Relaxed structures from a DFT study of one Ti atom on free-standing monolayer 1H-WSe2 with O in place of one Se of the upper face

They can include metastable forms and reference structures, such as a clean host or a free molecule. Learned potentials proposed many of the starting structures, and made any amorphous part.

A slab (OSe53TiW27, net moment 2 μB), relaxed in r2SCAN+rVV10:
82
Lattice="14.8463 8.5715 0 -14.8463 8.5715 0 0 0 17" pbc="T T F"
Se 14.456 8.45 6.272
Se -11.185 8.523 6.496
Se -1.837 14.151 6.59
Se -9.748 5.656 6.715
Se 11.386 8.567 6.691
Se -0.002 11.433 6.746
Se 1.654 14.392 6.689
Se 6.56 5.726 6.839
Se 9.794 5.681 6.764
Se -8.15 8.572 6.832
Se -1.647 8.565 6.836
Se 1.66 8.58 6.84
Se 4.944 8.602 6.822
Se 8.215 8.587 6.819
Se -6.636 11.414 6.843
Se -3.354 11.375 6.789
Se 6.649 11.435 6.831
Se 3.319 11.465 6.774
Se -4.896 2.888 6.861
Se -1.558 2.896 6.908
Se 4.908 2.926 6.885
Se -6.527 5.709 6.858
Se -3.258 5.687 6.894
Se 0.035 5.725 6.882
Se 3.278 5.695 6.932
Se -4.932 8.541 6.854
Se 1.643 2.59 7.328
W -13.277 8.495 7.756
W -0.29 15.21 8.19
W -11.347 6.668 8.328
W 13.099 9.356 8.311
W 11.488 6.637 8.364
W -1.684 12.385 8.396
W 1.635 12.453 8.381
W -6.562 3.81 8.521
W 6.591 3.832 8.527
W -8.217 6.649 8.486
W -4.909 6.659 8.546
W -1.628 6.695 8.541
W 4.958 6.731 8.517
W 8.223 6.676 8.479
W -6.567 9.514 8.524
W -3.3 9.523 8.499
W 6.597 9.545 8.496
W 9.89 9.517 8.478
W -9.819 9.566 8.455
W 0.001 9.573 8.468
W 3.305 9.588 8.476
W -4.969 12.377 8.464
W 4.972 12.411 8.459
W -3.242 3.778 8.552
W 1.64 6.72 8.564
W 3.339 3.854 8.678
W 0.043 3.966 8.683
O -0.17 16.964 9.272
Ti 0.837 1.496 9.568
Se -11.712 8.663 9.878
Se 1.562 14.467 9.888
Se -1.689 14.308 10.05
Se -9.899 5.731 10.15
Se 9.897 5.72 10.106
Se 11.56 8.498 10.091
Se -3.291 11.458 10.12
Se 0.008 11.525 10.075
Se 3.256 11.534 10.097
Se -1.548 2.646 10.187
Se -6.582 5.713 10.187
Se -3.259 5.695 10.213
Se 6.605 5.752 10.178
Se 3.357 5.86 10.228
Se -8.244 8.56 10.161
Se -4.921 8.577 10.199
Se -1.632 8.641 10.168
Se 4.941 8.65 10.168
Se 8.248 8.578 10.154
Se 1.654 8.68 10.163
Se -9.838 11.406 10.226
Se -6.579 11.443 10.17
Se 9.929 11.399 10.185
Se 6.596 11.45 10.157
Se -0.02 5.874 10.291
Se 1.763 3.36 10.728

A slab (OSe53TiW27, net moment 2 μB), relaxed in r2SCAN+rVV10:
82
Lattice="14.8463 8.5715 0 -14.8463 8.5715 0 0 0 17" pbc="T T F"
Se -0.439 16.887 6.263
Se 1.786 3.23 6.523
Se 11.258 8.486 6.637
Se -1.567 2.828 6.733
Se -1.75 14.162 6.74
Se -4.965 2.866 6.813
Se -3.256 5.74 6.843
Se 0.02 5.91 6.765
Se -5.059 14.219 6.834
Se -9.83 5.728 6.931
Se -6.57 5.731 6.911
Se 6.543 5.696 6.923
Se 3.336 5.827 6.901
Se -4.929 8.575 6.903
Se -1.623 8.642 6.911
Se 4.909 8.616 6.934
Se 8.135 8.555 6.862
Se 1.668 8.667 6.934
Se -6.622 11.399 6.915
Se -3.311 11.413 6.896
Se 6.588 11.436 6.915
Se 0.05 11.493 6.929
Se -8.277 8.566 7.007
Se -9.877 11.37 6.957
Se 3.287 11.5 6.966
Se 1.753 14.396 6.969
Se -11.739 8.66 7.33
Ti 0.567 1.469 7.669
W 12.932 9.32 8.231
W -0.205 15.309 8.337
W -3.249 3.775 8.436
W 0.094 4.024 8.37
W 11.466 6.65 8.417
W -6.559 3.8 8.541
W 3.354 3.867 8.498
W -1.605 6.694 8.531
W 8.212 6.66 8.541
W 9.842 9.5 8.467
W -1.661 12.411 8.543
W -8.19 6.628 8.638
W -4.888 6.657 8.551
W 1.632 6.725 8.554
W 4.935 6.713 8.605
W -6.551 9.515 8.598
W -3.286 9.536 8.576
W 6.576 9.528 8.58
W 0.012 9.592 8.599
W 3.299 9.587 8.624
W -8.248 12.366 8.604
W -4.968 12.369 8.554
W 4.982 12.4 8.614
W 1.648 12.497 8.604
W -11.3 6.626 8.741
W -9.865 9.519 8.745
O 14.574 8.587 9.232
W -13.142 8.529 9.404
Se 1.623 2.591 9.87
Se -1.53 2.704 9.914
Se -4.863 2.83 10.139
Se 11.506 8.538 10.117
Se -1.699 14.387 10.129
Se -3.223 5.634 10.161
Se -6.487 5.673 10.242
Se 0.016 5.711 10.226
Se 3.262 5.721 10.226
Se 6.6 5.728 10.247
Se 9.892 5.727 10.175
Se -4.889 8.543 10.245
Se -1.633 8.581 10.233
Se 8.252 8.57 10.202
Se 6.663 11.416 10.243
Se -3.293 11.458 10.226
Se 1.53 14.606 10.237
Se 4.92 2.93 10.284
Se -8.106 8.552 10.304
Se 1.643 8.608 10.262
Se 4.944 8.607 10.282
Se -6.576 11.429 10.257
Se -0.008 11.527 10.252
Se 3.282 11.512 10.281
Se 5.118 14.184 10.378
Se -11.1 8.427 10.737

A slab (OSe53TiW27, net moment 4 μB), relaxed in r2SCAN+rVV10:
82
Lattice="14.8463 8.5715 0 -14.8463 8.5715 0 0 0 17" pbc="T T F"
Se 1.653 2.959 6.535
Se -11.458 8.525 6.534
Se -4.931 2.865 6.648
Se 4.977 2.874 6.562
Se -6.586 5.708 6.633
Se -0.008 5.717 6.637
Se 3.309 5.747 6.603
Se 6.602 5.734 6.593
Se 9.895 5.713 6.598
Se -8.215 8.564 6.603
Se -4.924 8.55 6.619
Se -1.636 8.567 6.636
Se 1.649 8.586 6.633
Se 4.942 8.605 6.619
Se 8.246 8.588 6.614
Se 11.553 8.582 6.631
Se -6.58 11.423 6.592
Se -3.287 11.42 6.614
Se 0.015 11.441 6.648
Se 6.601 11.444 6.636
Se -1.638 14.287 6.631
Se 4.947 14.279 6.637
Se 0.063 0.037 6.684
Se -1.641 2.798 6.675
Se -3.283 5.685 6.651
Se 3.281 11.458 6.651
Se 1.602 14.324 6.675
W 1.843 1.065 8.154
W 3.338 3.813 8.233
W -9.876 9.557 8.233
W -6.592 3.812 8.307
W -3.275 3.784 8.327
W 0.014 3.807 8.298
W 6.611 3.817 8.25
W -11.543 6.681 8.297
W -8.241 6.668 8.288
W -4.937 6.656 8.302
W -1.647 6.666 8.309
W 1.653 6.673 8.288
W 4.96 6.689 8.268
W 8.246 6.67 8.267
W 11.527 6.655 8.282
W 13.186 9.436 8.34
W -6.574 9.523 8.268
W -3.292 9.519 8.289
W 0.004 9.53 8.307
W 3.295 9.541 8.302
W 6.597 9.534 8.289
W 9.887 9.519 8.296
W -4.947 12.379 8.267
W -1.659 12.375 8.296
W 1.639 12.416 8.327
W 4.949 12.385 8.309
W -0.083 15.274 8.34
O 14.28 8.245 9.678
Se 4.973 2.872 9.919
Se 3.324 5.71 9.923
Se 6.602 5.716 9.927
Se 9.877 5.703 9.94
Se -8.24 8.596 9.923
Se 8.234 8.562 9.95
Se -6.596 11.432 9.927
Se -3.314 11.422 9.95
Se -1.594 2.779 9.995
Se 1.672 2.898 9.961
Se -9.89 5.721 9.961
Se -6.597 5.721 9.966
Se -3.288 5.702 9.979
Se 0.009 5.719 9.961
Se 11.491 8.539 9.973
Se -11.501 8.572 9.961
Se -4.943 8.571 9.954
Se -1.649 8.576 9.968
Se 1.656 8.571 9.966
Se 4.951 8.577 9.954
Se -0.008 11.438 9.975
Se 3.293 11.446 9.979
Se 6.602 11.428 9.968
Se 9.901 11.418 9.975
Se -1.706 14.254 9.973
Se 1.609 14.374 9.995
Ti 0.855 0.494 10.466

A slab (OSe53TiW27, net moment 2 μB), relaxed in r2SCAN+rVV10:
82
Lattice="14.8463 8.5715 0 -14.8463 8.5715 0 0 0 17" pbc="T T F"
Se -0.54 0.324 5.705
Ti -14.112 8.165 7.397
Se -1.609 2.803 7.935
Se 1.624 2.825 7.935
Se -9.906 5.735 7.943
Se -11.585 8.606 7.917
Se 11.628 8.587 7.935
Se -1.621 14.348 7.935
Se 1.615 14.326 7.916
Se -4.926 2.86 7.956
Se 4.949 2.883 7.952
Se -6.593 5.727 7.96
Se -3.284 5.701 7.959
Se 0.002 5.714 7.953
Se 3.295 5.71 7.963
Se 6.606 5.733 7.963
Se 9.913 5.737 7.953
Se -8.258 8.595 7.958
Se -4.942 8.582 7.963
Se -1.648 8.579 7.963
Se 1.652 8.58 7.962
Se 4.957 8.585 7.963
Se 8.281 8.589 7.959
Se -6.591 11.446 7.962
Se -0.008 11.439 7.952
Se 3.288 11.449 7.958
Se 6.605 11.442 7.96
Se -3.284 11.458 7.962
W -1.427 0.84 9.517
W 1.493 0.937 9.612
W -6.586 3.818 9.622
W -3.268 3.784 9.62
W 0.014 3.789 9.606
W 3.285 3.791 9.621
W 6.599 3.824 9.625
W -11.569 6.695 9.605
W -8.262 6.685 9.615
W -4.936 6.669 9.624
W -1.643 6.666 9.623
W 1.648 6.669 9.624
W 4.949 6.675 9.625
W 8.266 6.685 9.623
W 11.585 6.689 9.606
W -6.601 9.537 9.623
W -3.292 9.543 9.625
W 0.002 9.54 9.625
W 3.3 9.543 9.623
W 6.616 9.536 9.624
W 9.95 9.533 9.62
W -9.927 9.555 9.615
W -4.938 12.405 9.624
W -1.627 12.426 9.621
W 1.621 12.416 9.614
W 4.94 12.408 9.614
W -0.05 15.405 9.612
O -14.826 8.575 10.696
Se -1.594 2.74 11.241
Se 11.69 8.605 11.241
Se 1.619 2.825 11.295
Se -4.922 2.858 11.284
Se 4.941 2.862 11.288
Se -9.923 5.745 11.273
Se -6.601 5.729 11.281
Se -3.282 5.694 11.286
Se 0 5.698 11.282
Se 3.296 5.708 11.285
Se 6.608 5.732 11.288
Se 9.925 5.747 11.282
Se -11.627 8.583 11.269
Se -8.276 8.594 11.278
Se -4.945 8.581 11.287
Se -1.646 8.579 11.288
Se 1.652 8.581 11.288
Se 4.956 8.588 11.286
Se 8.288 8.59 11.286
Se -6.592 11.445 11.288
Se 6.598 11.448 11.281
Se -3.282 11.459 11.285
Se 0.006 11.458 11.287
Se 3.279 11.466 11.278
Se -1.624 14.353 11.295
Se 1.613 14.373 11.269

A slab (OSe53TiW27, net moment 2 μB), relaxed in r2SCAN+rVV10:
82
Lattice="14.8463 8.5715 0 -14.8463 8.5715 0 0 0 17" pbc="T T F"
Se 1.813 3.57 6.302
Se -1.708 2.814 6.932
Se -0.126 16.956 6.87
Se -0.055 5.888 6.98
Se 3.38 5.927 7.031
Se 11.481 8.528 7.027
Se -9.815 11.409 7.008
Se -1.73 14.183 7.036
Se -6.605 5.716 7.121
Se -3.313 5.743 7.061
Se 9.86 5.698 7.094
Se 6.599 5.757 7.088
Se -8.255 8.543 7.119
Se -4.951 8.572 7.104
Se -1.66 8.638 7.111
Se 8.225 8.585 7.103
Se 1.648 8.669 7.124
Se 4.95 8.653 7.132
Se -6.587 11.423 7.093
Se -3.315 11.416 7.132
Se 6.59 11.437 7.145
Se 9.869 11.431 7.069
Se 4.972 14.253 7.125
Se 0.004 11.462 7.167
Se 3.277 11.476 7.182
Se 1.646 14.305 7.247
Se -11.623 8.563 7.257
Ti 1.301 1.689 7.539
W -0.043 3.891 8.497
W 3.344 3.889 8.511
W 13.175 9.44 8.618
W -3.281 3.799 8.683
W 6.594 3.83 8.727
W -1.663 6.702 8.733
W 1.635 6.703 8.701
W 9.905 9.52 8.738
W -3.318 15.208 8.742
W -6.582 3.809 8.78
W -8.248 6.641 8.811
W -4.938 6.664 8.763
W 4.967 6.734 8.772
W 8.238 6.68 8.765
W -6.597 9.517 8.766
W -3.318 9.52 8.791
W 6.61 9.536 8.805
W -9.866 9.563 8.777
W -0.019 9.551 8.809
W 3.302 9.561 8.824
W -4.97 12.38 8.777
W -1.688 12.383 8.814
W 4.965 12.386 8.837
W -0.261 15.181 8.768
W -11.379 6.623 8.888
W 1.626 12.396 8.859
W -13.321 8.533 9.287
Se 1.619 2.605 9.88
O 14.526 8.394 9.862
Se -1.555 2.812 10.247
Se 4.874 2.938 10.333
Se 0.009 5.651 10.326
Se 3.268 5.668 10.324
Se -4.887 2.856 10.398
Se -3.268 5.676 10.39
Se 6.591 5.718 10.424
Se 9.876 5.723 10.429
Se 1.637 8.549 10.443
Se -8.222 8.59 10.442
Se -4.96 8.556 10.445
Se 8.282 8.576 10.441
Se 11.591 8.579 10.377
Se -6.635 11.437 10.423
Se -6.558 5.708 10.45
Se -1.665 8.557 10.453
Se 4.955 8.589 10.48
Se -3.343 11.415 10.464
Se -0.032 11.437 10.502
Se 3.291 11.449 10.513
Se 6.644 11.422 10.476
Se -1.755 14.269 10.521
Se 1.575 14.408 10.457
Se 5.04 14.227 10.56
Se -11.322 8.517 10.698

A slab (OSe53TiW27, net moment 2 μB), relaxed in r2SCAN+rVV10:
82
Lattice="14.8463 8.5715 0 -14.8463 8.5715 0 0 0 17" pbc="T T F"
Se 2.24 3.105 5.766
Ti 0.897 2.417 7.429
Se 0.008 17.131 7.559
Se -1.642 2.848 7.806
Se -11.569 8.607 7.841
Se 11.553 8.576 7.795
Se 9.894 11.427 7.847
Se -4.957 14.267 7.832
Se -1.625 14.265 7.808
Se 1.649 14.266 7.821
Se 4.944 14.279 7.847
Se 4.884 2.845 7.87
Se 3.256 5.645 7.876
Se -6.604 5.706 7.865
Se -3.295 5.709 7.862
Se 0.034 5.661 7.867
Se 6.576 5.691 7.862
Se -1.644 8.54 7.872
Se 1.65 8.537 7.878
Se 4.933 8.537 7.871
Se -8.267 8.567 7.864
Se -4.955 8.558 7.87
Se 8.245 8.558 7.852
Se -6.622 11.411 7.86
Se -3.301 11.41 7.852
Se 0.002 11.399 7.853
Se 3.291 11.41 7.864
Se 6.589 11.409 7.861
W 13.294 9.444 9.409
W 0.01 15.341 9.414
W 3.156 3.711 9.501
W -3.29 3.791 9.513
W -4.946 6.648 9.532
W -1.638 6.63 9.538
W 1.636 6.624 9.545
W 4.93 6.628 9.536
W -8.262 6.657 9.526
W 8.25 6.651 9.512
W -13.262 9.441 9.509
W -9.936 9.514 9.522
W -6.612 9.511 9.53
W -3.299 9.512 9.528
W 0 9.507 9.535
W 3.294 9.508 9.536
W 6.596 9.502 9.526
W 9.926 9.516 9.496
W -8.271 12.364 9.53
W -4.952 12.371 9.512
W -1.639 12.381 9.503
W 1.633 12.384 9.514
W 4.939 12.374 9.521
W 8.245 12.364 9.522
W -3.275 15.239 9.463
W 3.28 15.241 9.497
W 0.052 3.798 9.583
O 14.812 8.556 10.445
Se -1.619 2.74 11.143
Se 11.644 8.564 11.122
Se -1.591 14.352 11.123
Se 1.584 14.354 11.14
Se 1.597 2.717 11.234
Se 4.876 2.854 11.168
Se 3.28 5.613 11.181
Se -6.608 5.699 11.19
Se -3.294 5.672 11.194
Se -0.001 5.696 11.234
Se 6.599 5.696 11.189
Se -11.598 8.547 11.189
Se 1.65 8.55 11.202
Se 4.944 8.543 11.196
Se -8.276 8.566 11.191
Se -4.954 8.56 11.193
Se -1.654 8.554 11.195
Se 8.277 8.558 11.173
Se -6.607 11.422 11.188
Se -3.291 11.438 11.178
Se -0.007 11.433 11.184
Se 3.282 11.434 11.188
Se 6.592 11.412 11.186
Se 9.915 11.408 11.174
Se -4.916 14.291 11.157
Se 4.921 14.282 11.179

A slab (OSe53TiW27, net moment 2 μB), relaxed in r2SCAN+rVV10:
82
Lattice="14.8463 8.5715 0 -14.8463 8.5715 0 0 0 17" pbc="T T F"
Se -1.644 2.917 6.512
Se 1.663 2.917 6.512
Se -11.512 8.529 6.549
Se 11.53 8.529 6.549
Se -4.94 2.861 6.576
Se 4.959 2.861 6.576
Se -9.899 5.714 6.598
Se -6.595 5.722 6.584
Se -3.302 5.727 6.576
Se 0.009 5.747 6.564
Se 3.32 5.727 6.576
Se 6.613 5.722 6.584
Se -8.241 8.576 6.589
Se -4.946 8.585 6.587
Se -1.644 8.592 6.587
Se 1.662 8.592 6.587
Se 4.964 8.585 6.587
Se 8.26 8.576 6.589
Se -6.588 11.435 6.593
Se -3.287 11.449 6.602
Se 0.009 11.449 6.605
Se 3.306 11.449 6.602
Se 6.607 11.435 6.593
Se -4.929 14.286 6.598
Se 0.009 17.12 6.582
Se -1.566 14.338 6.71
Se 1.585 14.338 6.71
W -1.656 1.01 8.135
W 1.675 1.01 8.135
W -6.584 3.817 8.25
W -3.288 3.814 8.231
W 0.009 3.828 8.204
W 3.307 3.814 8.231
W 6.602 3.817 8.25
W -4.945 6.677 8.248
W -1.645 6.676 8.239
W 1.663 6.676 8.239
W 4.964 6.677 8.248
W -9.906 9.528 8.241
W 9.924 9.528 8.241
W -11.524 6.673 8.28
W -8.241 6.669 8.255
W 8.26 6.669 8.255
W 11.542 6.673 8.28
W -6.597 9.529 8.256
W -3.298 9.531 8.257
W 0.009 9.534 8.259
W 3.317 9.531 8.257
W 6.615 9.529 8.256
W -4.946 12.388 8.267
W -1.641 12.36 8.29
W 1.66 12.36 8.29
W 4.964 12.388 8.267
W 0.009 15.383 8.467
Se -4.933 2.861 9.906
Se -1.621 2.876 9.917
Se 1.639 2.876 9.917
Se 4.951 2.861 9.906
Se -9.873 5.72 9.938
Se -6.586 5.72 9.918
Se -3.291 5.718 9.903
Se 0.009 5.72 9.891
Se 3.31 5.718 9.903
Se 6.605 5.72 9.918
Se 9.891 5.72 9.938
Se -11.606 8.598 9.892
Se -8.259 8.58 9.916
Se -4.948 8.575 9.921
Se -1.645 8.571 9.916
Se 1.663 8.571 9.916
Se 4.967 8.575 9.921
Se 8.277 8.58 9.916
Se 11.624 8.598 9.892
Se -6.603 11.432 9.922
Se -3.31 11.418 9.939
Se 3.329 11.418 9.939
Se 6.622 11.432 9.922
Se 0.009 11.417 9.953
Se -1.695 14.246 9.958
Se 1.713 14.246 9.959
Ti 0.009 0.776 10.146
O 0.009 16.258 10.488

A slab (OSe53TiW27), relaxed in r2SCAN+rVV10:
82
Lattice="14.8463 8.5715 0 -14.8463 8.5715 0 0 0 17" pbc="T T F"
Se -0.093 17.051 6.385
Se -11.505 8.588 6.637
Se 11.517 8.585 6.643
Se -1.682 14.214 6.602
Se 1.668 14.243 6.606
Se -4.916 2.875 6.749
Se -9.88 5.719 6.704
Se 6.6 5.701 6.721
Se -1.655 8.539 6.739
Se 1.656 8.555 6.727
Se 4.961 8.583 6.715
Se 8.254 8.581 6.713
Se -6.615 11.402 6.737
Se -3.319 11.384 6.7
Se -0.002 11.389 6.678
Se 3.317 11.421 6.697
Se 6.621 11.443 6.728
Se -4.973 14.259 6.674
Se -1.581 2.865 6.782
Se 1.667 2.857 6.792
Se 4.931 2.874 6.768
Se -6.59 5.719 6.759
Se -3.287 5.677 6.778
Se 0.015 5.684 6.789
Se 3.301 5.708 6.762
Se -4.961 8.542 6.758
Se -8.273 8.588 6.765
W -13.382 9.343 8.131
W 13.268 9.388 8.25
W -0.02 15.241 8.184
W -1.651 12.364 8.33
W 1.637 12.383 8.328
W -3.293 15.227 8.294
W 3.26 15.254 8.31
W -6.585 3.808 8.414
W -3.267 3.767 8.438
W -4.941 6.648 8.434
W -8.266 6.668 8.407
W -1.645 6.659 8.429
W 1.658 6.684 8.429
W 4.976 6.691 8.386
W 8.262 6.664 8.367
W -9.948 9.549 8.418
W -6.606 9.515 8.421
W -3.302 9.512 8.4
W 0.003 9.52 8.382
W 3.304 9.534 8.38
W 6.612 9.535 8.384
W 9.919 9.519 8.376
W -8.241 12.381 8.411
W -4.946 12.372 8.369
W 4.946 12.393 8.375
W 0.085 3.821 8.503
W 3.326 3.833 8.473
O -0.045 16.996 9.27
Se -1.608 14.324 9.937
Se 1.579 14.337 9.943
Se 11.625 8.529 9.98
Se -11.764 8.605 9.983
Se 4.963 8.599 10.049
Se 8.272 8.566 10.039
Se -3.283 11.444 10.033
Se -0.002 11.45 10.013
Se 3.278 11.458 10.025
Se -4.91 14.293 10.008
Se 4.882 14.311 10.028
Se -1.546 2.705 10.096
Se -6.615 5.71 10.084
Se -3.283 5.681 10.1
Se 6.626 5.731 10.055
Se 0.002 5.764 10.114
Se 3.358 5.795 10.079
Se -8.291 8.573 10.074
Se -4.946 8.568 10.084
Se -1.643 8.586 10.069
Se 1.659 8.607 10.066
Se -9.877 11.43 10.105
Se -6.579 11.435 10.066
Se 6.588 11.437 10.056
Se 9.912 11.395 10.076
Se 1.768 3.288 10.486
Ti 0.601 1.202 10.615
